Relaxed structures: P42/mnm MgF2(100) on Cmcm CaPtO3(010)

5 cells of MgF2(100) on 3 of CaPtO3(010), with [001] along [100]; the film is strained by +3.8% and −3.8% in the plane and +0.5% along its normal. The learned potential PET-MAD placed the film on the substrate, for up to three pairs of terminations. DFT then relaxed up to 6 Å on each side of the interface, with the rest of the substrate held and the rest of the film rigid, and the same atoms of each slab alone.

The interface (30 Ca, 80 F, 40 Mg, 90 O and 30 Pt atoms), relaxed in r2SCAN+rVV10:
270
Lattice="3.142 0 0 0 22.0707 0 0 0 60.48" pbc="T T F"
O 0.002 3.959 7.583
O 0.002 11.316 7.583
O 0.002 18.673 7.583
Pt 1.571 3.803 8.733
Pt 1.571 11.16 8.733
Pt 1.571 18.517 8.733
O 1.573 5.507 9.685
O 1.573 12.864 9.685
O 1.573 20.221 9.685
O 0.001 3.208 10.008
O 0.001 10.565 10.008
O 0.001 17.922 10.008
Ca 1.569 2.01 11.248
Ca 0.002 5.407 11.216
Ca 1.569 9.367 11.248
Ca 0.002 12.764 11.216
Ca 1.569 16.724 11.248
Ca 0.002 20.121 11.216
O 1.572 7.066 12.329
O 1.572 14.423 12.329
O 1.572 21.78 12.329
O 1.573 4.036 12.44
O 1.573 11.393 12.44
O 1.573 18.75 12.44
O 3.139 1.845 12.847
O 3.139 9.202 12.847
O 3.139 16.559 12.847
Pt 0 0.005 13.642
Pt 0 7.362 13.642
Pt 0 14.719 13.642
Pt 0.001 3.682 13.688
Pt 0.001 11.039 13.688
Pt 0.001 18.396 13.688
O 0 5.518 14.476
O 0 12.875 14.476
O 0 20.232 14.476
O 1.571 0.348 14.929
O 1.571 3.331 14.929
O 1.571 7.704 14.929
O 1.571 10.688 14.929
O 1.571 15.061 14.929
O 1.571 18.045 14.929
Ca 0 1.839 16.108
Ca 1.571 5.518 16.132
Ca 0 9.196 16.108
Ca 1.571 12.875 16.132
Ca 0 16.553 16.108
Ca 1.571 20.232 16.132
O 0 4.026 17.312
O 0 7.009 17.312
O 0 11.383 17.312
O 0 14.366 17.312
O 0 18.74 17.312
O 0 21.723 17.312
O 1.571 1.839 17.765
O 1.571 9.196 17.765
O 1.571 16.553 17.765
Pt 1.571 0 18.582
Pt 1.571 3.679 18.582
Pt 1.571 7.357 18.582
Pt 1.571 11.035 18.582
Pt 1.571 14.714 18.582
Pt 1.571 18.392 18.582
O 1.571 5.518 19.4
O 1.571 12.875 19.4
O 1.571 20.232 19.4
O 0 0.348 19.853
O 0 3.331 19.853
O 0 7.704 19.853
O 0 10.688 19.853
O 0 15.061 19.853
O 0 18.045 19.853
Ca 1.571 1.839 21.033
Ca 1.571 9.196 21.033
Ca 1.571 16.553 21.033
Ca 0 5.518 21.056
Ca 0 12.875 21.056
Ca 0 20.232 21.056
O 1.571 4.026 22.236
O 1.571 7.009 22.236
O 1.571 11.383 22.236
O 1.571 14.366 22.236
O 1.571 18.74 22.236
O 1.571 21.723 22.236
O 0 1.839 22.689
O 0 9.196 22.689
O 0 16.553 22.689
Pt 0 0 23.507
Pt 0 3.679 23.507
Pt 0 7.357 23.507
Pt 0 11.035 23.507
Pt 0 14.714 23.507
Pt 0 18.392 23.507
O 0 5.518 24.325
O 0 12.875 24.325
O 0 20.232 24.325
O 1.571 0.348 24.778
O 1.571 3.331 24.778
O 1.571 7.704 24.778
O 1.571 10.688 24.778
O 1.571 15.061 24.778
O 1.571 18.045 24.778
Ca 0 1.839 25.957
Ca 1.571 5.518 25.981
Ca 0 9.196 25.957
Ca 1.571 12.875 25.981
Ca 0 16.553 25.957
Ca 1.571 20.232 25.981
O 0 4.026 27.161
O 0 7.009 27.161
O 0 11.383 27.161
O 0 14.366 27.161
O 0 18.74 27.161
O 0 21.723 27.161
O 1.571 1.839 27.614
O 1.571 9.196 27.614
O 1.571 16.553 27.614
Pt 1.571 0 28.415
Pt 1.571 3.685 28.4
Pt 1.571 7.354 28.402
Pt 1.571 14.714 28.408
Pt 1.571 11.028 28.471
Pt 1.571 18.415 28.457
O 1.571 5.513 29.187
O 1.571 12.878 29.266
O 1.571 20.248 29.295
O 0 0.366 29.648
O 0 15.076 29.646
O 0 3.355 29.663
O 0 7.661 29.661
O 0 10.709 29.793
O 0 18.12 29.75
Ca 1.571 1.855 30.809
Ca 3.141 5.462 30.813
Ca 3.142 13.089 30.883
Ca 1.571 16.505 30.867
Ca 0 20.5 30.949
Ca 1.57 8.911 31.032
O 1.57 14.265 32.123
O 1.571 21.876 32.052
O 3.142 2.239 32.25
O 1.57 6.291 32.163
O 3.142 16.6 32.325
O 3.141 8.517 32.442
Pt 3.142 0.555 33.23
Pt 3.141 14.963 33.333
Pt 3.141 6.836 33.388
O 1.571 1.087 34.363
F 3.142 20.955 34.424
F 3.14 4.931 34.49
O 1.57 7.234 34.526
F 3.141 13.164 34.485
O 1.57 15.48 34.461
F 3.14 18.191 34.756
F 3.14 9.815 35.056
Mg 1.569 17.364 35.538
Mg 1.569 4.263 35.599
Mg 1.569 8.836 35.719
Mg 1.569 12.958 35.79
Mg 1.569 21.603 35.763
F 3.14 3.273 36.37
F 3.14 16.506 36.596
F 3.14 7.823 36.669
F 3.14 12.161 36.678
F 3.14 21.063 36.806
F 1.569 1.076 37.074
F 1.569 5.491 37.079
F 1.569 14.308 37.141
F 1.569 18.784 37.065
F 1.569 9.964 37.297
Mg 3.14 1.973 37.962
Mg 3.14 6.443 38.011
Mg 3.14 15.247 38.047
Mg 3.14 19.558 38.048
Mg 3.14 10.804 38.114
F 1.569 2.897 38.832
F 1.569 7.257 38.944
F 1.569 16.102 38.935
F 1.569 11.729 38.956
F 1.569 20.46 38.972
F 3.14 0.681 39.46
F 3.14 5.068 39.452
F 3.14 9.501 39.542
F 3.14 13.915 39.483
F 3.14 18.277 39.481
Mg 1.569 4.179 40.373
Mg 1.569 8.593 40.373
Mg 1.569 13.007 40.373
Mg 1.569 17.421 40.373
Mg 1.569 21.835 40.373
F 3.14 3.277 41.24
F 3.14 7.691 41.24
F 3.14 12.105 41.24
F 3.14 16.519 41.24
F 3.14 20.933 41.24
F 1.569 1.074 41.806
F 1.569 5.489 41.806
F 1.569 9.903 41.806
F 1.569 14.317 41.806
F 1.569 18.731 41.806
Mg 3.139 1.971 42.676
Mg 3.139 6.386 42.676
Mg 3.139 10.8 42.676
Mg 3.139 15.214 42.676
Mg 3.139 19.628 42.676
F 1.569 2.87 43.549
F 1.569 7.284 43.549
F 1.569 11.698 43.549
F 1.569 16.112 43.549
F 1.569 20.526 43.549
F 3.139 0.662 44.11
F 3.139 5.076 44.11
F 3.139 9.491 44.11
F 3.139 13.905 44.11
F 3.139 18.319 44.11
Mg 1.569 4.179 44.983
Mg 1.569 8.593 44.983
Mg 1.569 13.007 44.983
Mg 1.569 17.421 44.983
Mg 1.569 21.835 44.983
F 3.14 3.277 45.85
F 3.14 7.691 45.85
F 3.14 12.105 45.85
F 3.14 16.519 45.85
F 3.14 20.933 45.85
F 1.569 1.074 46.416
F 1.569 5.489 46.416
F 1.569 9.903 46.416
F 1.569 14.317 46.416
F 1.569 18.731 46.416
Mg 3.139 1.971 47.286
Mg 3.139 6.386 47.286
Mg 3.139 10.8 47.286
Mg 3.139 15.214 47.286
Mg 3.139 19.628 47.286
F 1.569 2.883 48.154
F 1.569 7.297 48.154
F 1.569 11.711 48.154
F 1.569 16.125 48.154
F 1.569 20.539 48.154
F 3.14 0.681 48.755
F 3.14 5.095 48.755
F 3.14 9.509 48.755
F 3.14 13.923 48.755
F 3.14 18.338 48.755
Mg 1.569 4.178 49.617
Mg 1.569 8.592 49.617
Mg 1.569 13.006 49.617
Mg 1.569 17.42 49.617
Mg 1.569 21.834 49.617
F 3.14 3.234 50.462
F 3.14 7.648 50.462
F 3.14 12.063 50.462
F 3.14 16.477 50.462
F 3.14 20.891 50.462
F 1.569 0.972 51.151
F 1.569 5.386 51.151
F 1.569 9.801 51.151
F 1.569 14.215 51.151
F 1.569 18.629 51.151
Mg 3.138 2.037 51.981
Mg 3.138 6.451 51.981
Mg 3.138 10.866 51.981
Mg 3.138 15.28 51.981
Mg 3.138 19.694 51.981
F 1.568 2.662 52.911
F 1.568 7.076 52.911
F 1.568 11.491 52.911
F 1.568 15.905 52.911
F 1.568 20.319 52.911

The strained slab of P42/mnm MgF2(100) alone (80 F and 40 Mg atoms), relaxed in r2SCAN+rVV10:
120
Lattice="3.142 0 0 0 22.0707 0 0 0 32" pbc="T T F"
F 3.138 0.453 6.931
F 3.138 4.867 6.931
F 3.138 9.281 6.931
F 3.138 13.696 6.931
F 3.138 18.11 6.931
Mg 1.567 4.233 7.848
Mg 1.567 8.648 7.848
Mg 1.567 13.062 7.848
Mg 1.567 17.476 7.848
Mg 1.567 21.89 7.848
F 3.138 3.169 8.682
F 3.138 7.583 8.682
F 3.138 11.997 8.682
F 3.138 16.411 8.682
F 3.138 20.826 8.682
F 1.567 1.014 9.367
F 1.567 5.428 9.367
F 1.567 9.842 9.367
F 1.567 14.257 9.367
F 1.567 18.671 9.367
Mg 3.138 1.956 10.208
Mg 3.138 6.37 10.208
Mg 3.138 10.784 10.208
Mg 3.138 15.199 10.208
Mg 3.138 19.613 10.208
F 1.567 2.872 11.073
F 1.567 7.286 11.073
F 1.567 11.7 11.073
F 1.567 16.114 11.073
F 1.567 20.529 11.073
F 3.138 0.666 11.677
F 3.138 5.08 11.677
F 3.138 9.494 11.677
F 3.138 13.908 11.677
F 3.138 18.322 11.677
Mg 1.567 4.166 12.544
Mg 1.567 8.58 12.544
Mg 1.567 12.994 12.544
Mg 1.567 17.408 12.544
Mg 1.567 21.823 12.544
F 3.138 3.264 13.411
F 3.138 7.678 13.411
F 3.138 12.092 13.411
F 3.138 16.506 13.411
F 3.138 20.921 13.411
F 1.567 1.062 13.977
F 1.567 5.476 13.977
F 1.567 9.89 13.977
F 1.567 14.304 13.977
F 1.567 18.718 13.977
Mg 3.138 1.959 14.847
Mg 3.138 6.373 14.847
Mg 3.138 10.787 14.847
Mg 3.138 15.201 14.847
Mg 3.138 19.615 14.847
F 1.567 2.857 15.72
F 1.567 7.271 15.72
F 1.567 11.685 15.72
F 1.567 16.099 15.72
F 1.567 20.514 15.72
F 3.138 0.65 16.281
F 3.138 5.064 16.281
F 3.138 9.478 16.281
F 3.138 13.892 16.281
F 3.138 18.306 16.281
Mg 1.567 4.166 17.154
Mg 1.567 8.58 17.154
Mg 1.567 12.994 17.154
Mg 1.567 17.408 17.154
Mg 1.567 21.823 17.154
F 3.138 3.264 18.02
F 3.138 7.678 18.02
F 3.138 12.092 18.02
F 3.138 16.506 18.02
F 3.138 20.921 18.02
F 1.567 1.062 18.586
F 1.567 5.476 18.586
F 1.567 9.89 18.586
F 1.567 14.304 18.586
F 1.567 18.718 18.586
Mg 3.138 1.959 19.457
Mg 3.138 6.373 19.457
Mg 3.138 10.787 19.457
Mg 3.138 15.201 19.457
Mg 3.138 19.615 19.457
F 1.567 2.87 20.325
F 1.567 7.284 20.325
F 1.567 11.698 20.325
F 1.567 16.112 20.325
F 1.567 20.526 20.325
F 3.138 0.668 20.926
F 3.138 5.083 20.926
F 3.138 9.497 20.926
F 3.138 13.911 20.926
F 3.138 18.325 20.926
Mg 1.567 4.165 21.787
Mg 1.567 8.579 21.787
Mg 1.567 12.994 21.787
Mg 1.567 17.408 21.787
Mg 1.567 21.822 21.787
F 3.138 3.222 22.633
F 3.138 7.636 22.633
F 3.138 12.05 22.633
F 3.138 16.464 22.633
F 3.138 20.878 22.633
F 1.568 0.96 23.321
F 1.568 5.374 23.321
F 1.568 9.788 23.321
F 1.568 14.202 23.321
F 1.568 18.616 23.321
Mg 3.137 2.025 24.152
Mg 3.137 6.439 24.152
Mg 3.137 10.853 24.152
Mg 3.137 15.267 24.152
Mg 3.137 19.681 24.152
F 1.566 2.65 25.082
F 1.566 7.064 25.082
F 1.566 11.478 25.082
F 1.566 15.892 25.082
F 1.566 20.306 25.082

The interface (30 Ca, 80 F, 40 Mg, 90 O and 30 Pt atoms), relaxed in r2SCAN+rVV10:
270
Lattice="3.142 0 0 0 22.0707 0 0 0 57.6" pbc="T T F"
Ca 1.565 1.84 6.768
Ca 1.565 9.197 6.768
Ca 1.565 16.554 6.768
O 1.573 3.954 7.597
O 1.572 7.08 7.599
O 1.573 11.311 7.597
O 1.572 14.437 7.599
O 1.573 18.668 7.597
O 1.572 21.794 7.599
O 3.137 1.839 8.156
O 3.137 9.195 8.156
O 3.137 16.552 8.156
Pt 0.003 3.727 8.875
Pt 0.001 7.309 8.876
Pt 0.003 11.084 8.875
Pt 0.001 14.666 8.876
Pt 0.003 18.441 8.875
Pt 0.001 22.023 8.876
O 0 5.518 9.684
O 0 12.874 9.684
O 0 20.231 9.684
O 1.572 0.293 10.16
O 1.573 3.386 10.159
O 1.572 7.65 10.16
O 1.573 10.742 10.159
O 1.572 15.006 10.16
O 1.573 18.099 10.159
Ca 0 1.838 11.319
Ca 0 9.195 11.319
Ca 0 16.552 11.319
Ca 1.572 5.518 11.359
Ca 1.572 12.875 11.359
Ca 1.572 20.232 11.359
O 0 4.026 12.535
O 0 7.009 12.535
O 0 11.383 12.535
O 0 14.366 12.535
O 0 18.74 12.535
O 0 21.723 12.535
O 1.571 1.839 12.988
O 1.571 9.196 12.988
O 1.571 16.553 12.988
Pt 1.571 0 13.806
Pt 1.571 3.679 13.806
Pt 1.571 7.357 13.806
Pt 1.571 11.035 13.806
Pt 1.571 14.714 13.806
Pt 1.571 18.392 13.806
O 1.571 5.518 14.624
O 1.571 12.875 14.624
O 1.571 20.232 14.624
O 0 0.348 15.077
O 0 3.331 15.077
O 0 7.704 15.077
O 0 10.688 15.077
O 0 15.061 15.077
O 0 18.045 15.077
Ca 1.571 1.839 16.257
Ca 0 5.518 16.28
Ca 1.571 9.196 16.257
Ca 0 12.875 16.28
Ca 1.571 16.553 16.257
Ca 0 20.232 16.28
O 1.571 4.026 17.46
O 1.571 7.009 17.46
O 1.571 11.383 17.46
O 1.571 14.366 17.46
O 1.571 18.74 17.46
O 1.571 21.723 17.46
O 0 1.839 17.913
O 0 9.196 17.913
O 0 16.553 17.913
Pt 0 0 18.731
Pt 0 3.679 18.731
Pt 0 7.357 18.731
Pt 0 11.035 18.731
Pt 0 14.714 18.731
Pt 0 18.392 18.731
O 0 5.518 19.548
O 0 12.875 19.548
O 0 20.232 19.548
O 1.571 0.348 20.001
O 1.571 3.331 20.001
O 1.571 7.704 20.001
O 1.571 10.688 20.001
O 1.571 15.061 20.001
O 1.571 18.045 20.001
Ca 0 1.839 21.181
Ca 1.571 5.518 21.204
Ca 0 9.196 21.181
Ca 1.571 12.875 21.204
Ca 0 16.553 21.181
Ca 1.571 20.232 21.204
O 0 4.026 22.384
O 0 7.009 22.384
O 0 11.383 22.384
O 0 14.366 22.384
O 0 18.74 22.384
O 0 21.723 22.384
O 1.571 1.839 22.837
O 1.571 9.196 22.837
O 1.571 16.553 22.837
Pt 1.571 0 23.655
Pt 1.571 3.679 23.655
Pt 1.571 7.357 23.655
Pt 1.571 11.035 23.655
Pt 1.571 14.714 23.655
Pt 1.571 18.392 23.655
O 1.571 5.518 24.473
O 1.571 12.875 24.473
O 1.571 20.232 24.473
O 0 0.348 24.926
O 0 3.331 24.926
O 0 7.704 24.926
O 0 10.688 24.926
O 0 15.061 24.926
O 0 18.045 24.926
Ca 1.571 1.861 26.094
Ca 0 5.524 26.15
Ca 1.571 9.19 26.105
Ca 0 12.87 26.148
Ca 1.571 16.553 26.096
Ca 0 20.239 26.131
O 1.571 4.003 27.336
O 1.571 7.051 27.3
O 1.571 11.335 27.31
O 1.571 14.421 27.347
O 1.571 18.689 27.258
O 1.571 21.801 27.258
O 0 1.878 27.766
O 0 9.196 27.777
O 0 16.547 27.776
Pt 0 0.077 28.532
Pt 0 18.352 28.537
Pt 0 3.65 28.616
Pt 0 7.402 28.583
Pt 0 10.988 28.592
Pt 0 14.774 28.623
O 0 20.25 29.193
O 0 5.531 29.328
O 0 12.877 29.298
O 1.571 0.323 29.809
O 1.571 7.659 29.84
O 1.571 18.108 29.812
O 1.571 3.398 29.906
O 1.571 10.751 29.876
O 1.571 15.028 29.937
Ca 1.571 20.256 30.584
Ca 1.571 5.537 30.739
Ca 1.571 12.89 30.689
F 0 6.799 32.411
F 0 12.224 32.53
F 3.142 20.486 32.515
F 3.141 3.938 32.606
F 0 17.292 32.81
Mg 1.57 2.925 33.227
Mg 1.571 16.265 33.232
Mg 1.571 11.46 33.514
Mg 1.571 6.954 33.612
Mg 1.571 20.159 33.725
F 0.001 15.026 34.004
F 3.142 1.83 34.069
F 0 10.563 34.345
F 0 6.337 34.731
F 3.142 19.48 34.69
F 1.571 8.477 34.805
F 1.571 21.735 34.811
F 1.571 4.019 34.912
F 1.571 12.833 34.871
F 1.571 17.175 35.03
Mg 3.142 0.574 35.699
Mg 0 13.809 35.674
Mg 0 9.279 35.816
Mg 0 4.827 35.895
Mg 0 18.024 35.921
F 1.571 1.432 36.6
F 1.571 14.678 36.592
F 1.571 10.161 36.698
F 1.571 5.67 36.823
F 1.571 18.94 36.803
F 0 7.961 37.242
F 0 12.425 37.215
F 0 21.265 37.202
F 0 3.514 37.285
F 0 16.778 37.344
Mg 1.571 2.663 38.152
Mg 1.571 7.078 38.152
Mg 1.571 11.492 38.152
Mg 1.571 15.906 38.152
Mg 1.571 20.32 38.152
F 3.142 1.761 39.019
F 3.142 6.176 39.019
F 3.142 10.59 39.019
F 3.142 15.004 39.019
F 3.142 19.418 39.019
F 1.571 3.973 39.585
F 1.571 8.387 39.585
F 1.571 12.802 39.585
F 1.571 17.216 39.585
F 1.571 21.63 39.585
Mg 3.141 0.456 40.456
Mg 3.141 4.87 40.456
Mg 3.141 9.284 40.456
Mg 3.141 13.699 40.456
Mg 3.141 18.113 40.456
F 1.571 1.354 41.329
F 1.571 5.769 41.329
F 1.571 10.183 41.329
F 1.571 14.597 41.329
F 1.571 19.011 41.329
F 3.142 3.561 41.889
F 3.142 7.975 41.889
F 3.142 12.39 41.889
F 3.142 16.804 41.889
F 3.142 21.218 41.889
Mg 1.571 2.663 42.762
Mg 1.571 7.078 42.762
Mg 1.571 11.492 42.762
Mg 1.571 15.906 42.762
Mg 1.571 20.32 42.762
F 3.142 1.761 43.629
F 3.142 6.176 43.629
F 3.142 10.59 43.629
F 3.142 15.004 43.629
F 3.142 19.418 43.629
F 1.571 3.973 44.195
F 1.571 8.387 44.195
F 1.571 12.802 44.195
F 1.571 17.216 44.195
F 1.571 21.63 44.195
Mg 3.141 0.456 45.065
Mg 3.141 4.87 45.065
Mg 3.141 9.284 45.065
Mg 3.141 13.699 45.065
Mg 3.141 18.113 45.065
F 1.571 1.367 45.933
F 1.571 5.781 45.933
F 1.571 10.195 45.933
F 1.571 14.61 45.933
F 1.571 19.024 45.933
F 0 3.58 46.535
F 0 7.994 46.535
F 0 12.408 46.535
F 0 16.822 46.535
F 0 21.236 46.535
Mg 1.571 2.663 47.396
Mg 1.571 7.077 47.396
Mg 1.571 11.491 47.396
Mg 1.571 15.905 47.396
Mg 1.571 20.319 47.396
F 0 1.719 48.242
F 0 6.133 48.242
F 0 10.547 48.242
F 0 14.961 48.242
F 0 19.375 48.242
F 1.571 3.871 48.93
F 1.571 8.285 48.93
F 1.571 12.7 48.93
F 1.571 17.114 48.93
F 1.571 21.528 48.93
Mg 3.14 0.522 49.76
Mg 3.14 4.936 49.76
Mg 3.14 9.35 49.76
Mg 3.14 13.764 49.76
Mg 3.14 18.179 49.76
F 1.57 1.147 50.691
F 1.57 5.561 50.691
F 1.57 9.975 50.691
F 1.57 14.389 50.691
F 1.57 18.803 50.691

The interface (30 Ca, 80 F, 40 Mg, 90 O and 30 Pt atoms), relaxed in r2SCAN+rVV10:
270
Lattice="3.142 0 0 0 22.0707 0 0 0 57.6" pbc="T T F"
Ca 0.004 5.521 6.83
Ca 0.004 12.878 6.83
Ca 0.004 20.235 6.83
O 1.571 4.031 7.457
O 1.572 7.006 7.454
O 1.571 11.388 7.457
O 1.572 14.363 7.454
O 1.571 18.745 7.457
O 1.572 21.72 7.454
O 3.133 1.842 7.885
O 3.133 9.198 7.885
O 3.133 16.555 7.885
Pt 0.001 0.095 8.724
Pt 0.001 3.587 8.726
Pt 0.001 7.452 8.724
Pt 0.001 10.944 8.726
Pt 0.001 14.809 8.724
Pt 0.001 18.301 8.726
O 0.001 5.519 9.476
O 0.001 12.876 9.476
O 0.001 20.233 9.476
O 1.571 0.392 9.977
O 1.571 3.287 9.977
O 1.571 7.749 9.977
O 1.571 10.644 9.977
O 1.571 15.105 9.977
O 1.571 18.001 9.977
Ca 1.573 5.517 11.144
Ca 1.573 12.874 11.144
Ca 1.573 20.231 11.144
Ca 0 1.839 11.219
Ca 0 9.196 11.219
Ca 0 16.553 11.219
O 0 4.026 12.371
O 0 7.009 12.371
O 0 11.383 12.371
O 0 14.366 12.371
O 0 18.74 12.371
O 0 21.723 12.371
O 1.571 1.839 12.824
O 1.571 9.196 12.824
O 1.571 16.553 12.824
Pt 1.571 0 13.642
Pt 1.571 3.679 13.642
Pt 1.571 7.357 13.642
Pt 1.571 11.035 13.642
Pt 1.571 14.714 13.642
Pt 1.571 18.392 13.642
O 1.571 5.518 14.46
O 1.571 12.875 14.46
O 1.571 20.232 14.46
O 0 0.348 14.913
O 0 3.331 14.913
O 0 7.704 14.913
O 0 10.688 14.913
O 0 15.061 14.913
O 0 18.045 14.913
Ca 1.571 1.839 16.093
Ca 0 5.518 16.116
Ca 1.571 9.196 16.093
Ca 0 12.875 16.116
Ca 1.571 16.553 16.093
Ca 0 20.232 16.116
O 1.571 4.026 17.296
O 1.571 7.009 17.296
O 1.571 11.383 17.296
O 1.571 14.366 17.296
O 1.571 18.74 17.296
O 1.571 21.723 17.296
O 0 1.839 17.749
O 0 9.196 17.749
O 0 16.553 17.749
Pt 0 0 18.567
Pt 0 3.679 18.567
Pt 0 7.357 18.567
Pt 0 11.035 18.567
Pt 0 14.714 18.567
Pt 0 18.392 18.567
O 0 5.518 19.384
O 0 12.875 19.384
O 0 20.232 19.384
O 1.571 0.348 19.837
O 1.571 3.331 19.837
O 1.571 7.704 19.837
O 1.571 10.688 19.837
O 1.571 15.061 19.837
O 1.571 18.045 19.837
Ca 0 1.839 21.017
Ca 1.571 5.518 21.041
Ca 0 9.196 21.017
Ca 1.571 12.875 21.041
Ca 0 16.553 21.017
Ca 1.571 20.232 21.041
O 0 4.026 22.22
O 0 7.009 22.22
O 0 11.383 22.22
O 0 14.366 22.22
O 0 18.74 22.22
O 0 21.723 22.22
O 1.571 1.839 22.673
O 1.571 9.196 22.673
O 1.571 16.553 22.673
Pt 1.571 0 23.491
Pt 1.571 3.679 23.491
Pt 1.571 7.357 23.491
Pt 1.571 11.035 23.491
Pt 1.571 14.714 23.491
Pt 1.571 18.392 23.491
O 1.571 5.518 24.309
O 1.571 12.875 24.309
O 1.571 20.232 24.309
O 0 0.348 24.762
O 0 3.331 24.762
O 0 7.704 24.762
O 0 10.688 24.762
O 0 15.061 24.762
O 0 18.045 24.762
Ca 0 5.537 25.935
Ca 0 12.854 25.934
Ca 0 20.231 25.923
Ca 1.571 1.851 26.006
Ca 1.571 9.191 26.002
Ca 1.571 16.542 26.025
O 1.57 4.11 27.148
O 1.57 21.67 27.135
O 1.57 6.967 27.188
O 1.57 11.413 27.151
O 1.57 14.292 27.161
O 1.57 18.786 27.16
O 3.142 1.861 27.648
O 0 9.179 27.637
O 0 16.54 27.682
Pt 3.141 3.817 28.408
Pt 3.141 7.278 28.45
Pt 3.141 11.089 28.412
Pt 3.141 14.574 28.424
Pt 3.141 18.503 28.42
Pt 3.141 21.973 28.392
O 3.138 5.539 29.314
O 3.138 12.833 29.279
O 3.137 20.242 29.272
O 1.57 0.348 29.65
O 1.57 3.372 29.661
O 1.57 7.707 29.723
O 1.57 10.641 29.66
O 1.57 15.017 29.697
O 1.57 18.068 29.702
Ca 3.141 1.858 30.245
Ca 3.141 16.541 30.272
Ca 3.141 9.196 30.435
F 3.14 10.659 32.341
F 3.14 2.261 32.493
F 3.14 7.607 32.524
F 3.139 16.006 32.52
F 3.139 20.825 32.737
Mg 1.569 6.627 33.201
Mg 1.568 19.896 33.313
Mg 1.568 15.241 33.434
Mg 1.569 10.663 33.503
Mg 1.569 1.853 33.602
F 3.14 5.525 34.02
F 3.139 18.695 34.087
F 3.139 14.259 34.232
F 3.14 1.065 34.545
F 3.139 9.985 34.604
F 1.569 3.355 34.794
F 1.568 12.155 34.753
F 1.569 7.702 34.875
F 1.568 16.51 34.883
F 1.568 20.876 35.019
Mg 3.14 4.276 35.661
Mg 3.139 12.992 35.735
Mg 3.139 17.482 35.69
Mg 3.14 8.541 35.842
Mg 3.139 21.765 35.873
F 1.568 5.147 36.556
F 1.568 13.886 36.625
F 1.568 18.367 36.586
F 1.568 0.613 36.734
F 1.568 9.398 36.757
F 3.139 2.907 37.166
F 3.139 7.238 37.245
F 3.139 11.681 37.187
F 3.139 16.133 37.197
F 3.139 20.506 37.298
Mg 1.568 1.964 38.106
Mg 1.568 6.378 38.106
Mg 1.568 10.792 38.106
Mg 1.568 15.206 38.106
Mg 1.568 19.62 38.106
F 3.139 1.062 38.973
F 3.139 5.476 38.973
F 3.139 9.89 38.973
F 3.139 14.304 38.973
F 3.139 18.718 38.973
F 1.568 3.273 39.539
F 1.568 7.688 39.539
F 1.568 12.102 39.539
F 1.568 16.516 39.539
F 1.568 20.93 39.539
Mg 3.139 4.17 40.409
Mg 3.139 8.585 40.409
Mg 3.139 12.999 40.409
Mg 3.139 17.413 40.409
Mg 3.139 21.827 40.409
F 1.568 0.655 41.283
F 1.568 5.069 41.283
F 1.568 9.483 41.283
F 1.568 13.897 41.283
F 1.568 18.311 41.283
F 3.139 2.861 41.843
F 3.139 7.276 41.843
F 3.139 11.69 41.843
F 3.139 16.104 41.843
F 3.139 20.518 41.843
Mg 1.568 1.964 42.716
Mg 1.568 6.378 42.716
Mg 1.568 10.792 42.716
Mg 1.568 15.206 42.716
Mg 1.568 19.62 42.716
F 3.139 1.062 43.583
F 3.139 5.476 43.583
F 3.139 9.89 43.583
F 3.139 14.304 43.583
F 3.139 18.718 43.583
F 1.568 3.273 44.149
F 1.568 7.688 44.149
F 1.568 12.102 44.149
F 1.568 16.516 44.149
F 1.568 20.93 44.149
Mg 3.139 4.17 45.019
Mg 3.139 8.585 45.019
Mg 3.139 12.999 45.019
Mg 3.139 17.413 45.019
Mg 3.139 21.827 45.019
F 1.568 0.667 45.887
F 1.568 5.082 45.887
F 1.568 9.496 45.887
F 1.568 13.91 45.887
F 1.568 18.324 45.887
F 3.139 2.88 46.488
F 3.139 7.294 46.488
F 3.139 11.708 46.488
F 3.139 16.122 46.488
F 3.139 20.537 46.488
Mg 1.568 1.963 47.35
Mg 1.568 6.377 47.35
Mg 1.568 10.791 47.35
Mg 1.568 15.205 47.35
Mg 1.568 19.619 47.35
F 3.139 1.019 48.195
F 3.139 5.433 48.195
F 3.139 9.848 48.195
F 3.139 14.262 48.195
F 3.139 18.676 48.195
F 1.569 3.171 48.884
F 1.569 7.586 48.884
F 1.569 12 48.884
F 1.569 16.414 48.884
F 1.569 20.828 48.884
Mg 3.138 4.236 49.714
Mg 3.138 8.65 49.714
Mg 3.138 13.065 49.714
Mg 3.138 17.479 49.714
Mg 3.138 21.893 49.714
F 1.567 0.447 50.645
F 1.567 4.861 50.645
F 1.567 9.275 50.645
F 1.567 13.69 50.645
F 1.567 18.104 50.645
